Relaxed surfaces of Si2Ti5N3 (R-3m)

Miller indices refer to the conventional cell with roughly a = 3.0 Å, c = 45.6 Å. A slab's termination, or an adsorbate's site, needn't be the most stable one. Unless it was free, the lattice is the bulk crystal's, which may come from another functional.

A (01-12) slab (12 N, 8 Si and 20 Ti atoms), relaxed in r2SCAN:
40
Lattice="2.9708 0 0 0 15.3675 0 0 0 26.4933" pbc="T T F"
Si 0 4.364 7.532
Ti 1.485 2.293 8.156
N 0 0.994 8.648
Ti 1.485 6.26 8.569
N 0 7.437 9.337
Ti 1.485 15.151 9.511
Si 1.485 4.113 9.969
N 0 13.772 10.071
Ti 1.485 8.432 10.354
Ti 0 2.017 10.577
Ti 1.485 12.565 10.823
Ti 0 6.053 11.014
N 1.485 0.733 11.273
Si 0 10.415 11.309
N 1.485 7.145 11.958
Ti 0 14.819 12.016
Si 0 3.843 12.463
N 1.485 13.451 12.62
Ti 0 8.21 12.967
Ti 1.485 1.761 13.087
Ti 0 12.17 13.406
Ti 1.485 5.722 13.527
N 0 0.481 13.873
Si 1.485 10.089 14.031
N 0 6.787 14.535
Ti 1.485 14.481 14.477
Si 1.485 3.517 15.185
N 0 13.199 15.221
Ti 1.485 7.878 15.48
Ti 0 1.367 15.67
Ti 1.485 11.915 15.916
Ti 0 5.5 16.139
N 1.485 0.16 16.422
Si 0 9.818 16.524
Ti 0 14.148 16.982
N 1.485 6.495 17.156
N 1.485 12.938 17.845
Ti 0 7.672 17.924
Ti 0 11.639 18.337
Si 1.485 9.567 18.961

A (01-15) slab (15 N, 10 Si and 25 Ti atoms), relaxed in r2SCAN with the first 21 atoms held:
50
Lattice="2.9708 0 0 1.4854 15.862 0 0 0 28.2706" pbc="T T F"
N 2.971 13.061 11.6
Ti 1.485 11.671 12.1
Si 2.971 2.88 12.304
N 1.485 6.192 12.343
Si 2.971 9.505 12.383
Ti 1.485 0.713 12.586
N 1.485 15.186 13.087
Ti 2.971 7.102 13.49
Ti 2.971 13.776 13.582
Ti 1.485 4.587 13.674
N 1.485 12.365 14.077
Ti 2.971 10.976 14.577
Si 1.485 2.184 14.781
N 2.971 5.497 14.82
Si 1.485 8.809 14.86
Ti 2.971 0.018 15.063
N 2.971 14.49 15.564
Ti 1.485 6.407 15.967
Ti 1.485 13.08 16.059
Ti 2.971 3.891 16.151
N 2.971 11.67 16.554
Si 2.971 4.173 7.499
Ti 1.485 2.03 7.802
N 2.971 0.673 8.081
Ti 2.971 15.202 8.728
Ti 1.485 5.871 8.832
N 1.485 13.739 9.069
Ti 2.971 12.456 9.642
N 2.971 6.883 9.788
Si 1.485 10.239 9.83
Si 1.485 3.543 9.879
Ti 2.971 1.381 10.16
N 2.971 15.858 10.618
Ti 1.485 7.796 10.877
Ti 1.485 14.453 11.141
Ti 2.971 5.283 11.241
Ti 1.485 10.283 17.012
N 1.485 4.802 17.303
Si 2.971 8.11 17.333
Si 2.971 1.437 17.401
Ti 2.971 15.081 17.538
N 1.485 13.779 18.109
Ti 2.971 5.769 18.421
Ti 2.971 12.307 18.452
Ti 1.485 3.278 18.669
N 1.485 10.963 19.099
Ti 2.971 9.61 19.372
N 2.971 4.094 19.842
Si 1.485 7.462 20.079
Ti 1.485 5.069 20.759

A (10-11) slab (12 N, 8 Si and 20 Ti atoms), relaxed in r2SCAN with the first 18 atoms held:
40
Lattice="2.9708 0 0 -1.4854 15.2955 0 0 0 27.0721" pbc="T T F"
N 1.485 7.864 11.452
N 1.485 1.463 11.811
Ti 0 13.113 12.016
Ti 0 9.097 12.242
Si 0 4.717 12.487
Ti 0 0.289 12.736
Si 1.485 11.155 12.985
Ti 1.485 6.776 13.231
Ti 1.485 2.759 13.456
N 0 14.41 13.661
N 0 8.008 14.021
N 0 1.607 14.38
Ti 1.485 13.257 14.585
Ti 1.485 9.241 14.81
Si 1.485 4.862 15.056
Ti 1.485 0.433 15.305
Si 0 11.299 15.554
Ti 0 6.92 15.8
Si 0 4.401 7.535
Ti 1.485 6.455 8.243
Ti 1.485 2.447 8.497
N 0 7.744 8.817
N 0 1.251 9.205
Ti 1.485 8.885 9.669
Si 1.485 4.563 9.964
Ti 1.485 0.186 10.258
Si 0 11.008 10.366
Ti 0 6.638 10.697
Ti 0 2.607 10.925
N 1.485 14.258 11.091
Ti 0 2.83 16.021
N 1.485 14.542 16.219
N 1.485 8.09 16.671
N 1.485 1.784 16.987
Ti 0 13.358 17.114
Ti 0 9.373 17.231
Ti 0 0.497 17.784
Si 1.485 11.374 18.347
N 0 14.715 18.832
Ti 1.485 13.592 19.528

A (01-18) slab (15 N, 10 Si and 25 Ti atoms), relaxed in r2SCAN:
50
Lattice="2.9708 0 0 0 16.7418 0 0 0 26.624" pbc="T T F"
Ti 0 0.129 7.406
Si 0 14.431 7.806
Ti 1.485 12.227 8.234
N 0 10.849 8.316
N 1.485 0.932 8.466
Ti 1.485 9.44 8.755
N 0 7.919 8.866
Si 0 4.309 9.096
Ti 1.485 6.566 9.229
Ti 0 1.682 9.679
Ti 1.485 15.874 9.687
Ti 0 11.226 10.478
Si 1.485 13.417 10.465
N 1.485 9.792 10.734
N 0 16.673 10.908
Ti 0 8.335 11.026
N 1.485 6.868 11.223
Si 1.485 3.247 11.337
Ti 0 5.423 11.552
Ti 0 14.903 12.057
Ti 1.485 0.659 12.165
Ti 1.485 10.192 12.784
Si 0 12.381 12.836
N 0 8.743 13.069
Ti 1.485 7.253 13.312
N 1.485 15.624 13.312
N 0 5.763 13.555
Si 0 2.125 13.788
Ti 1.485 4.313 13.84
Ti 1.485 13.847 14.459
Ti 0 16.345 14.567
Ti 0 9.083 15.072
Si 1.485 11.259 15.287
N 1.485 7.638 15.401
Ti 0 6.171 15.598
N 0 14.574 15.716
N 1.485 4.714 15.89
Ti 0 3.28 16.146
Si 1.485 1.089 16.159
Ti 0 12.824 16.945
Ti 1.485 15.374 16.937
Ti 1.485 7.94 17.395
Si 0 10.197 17.528
N 0 6.587 17.758
Ti 1.485 5.066 17.869
N 1.485 13.574 18.158
N 0 3.657 18.308
Ti 1.485 2.279 18.39
Si 0 0.074 18.818
Ti 0 14.376 19.218
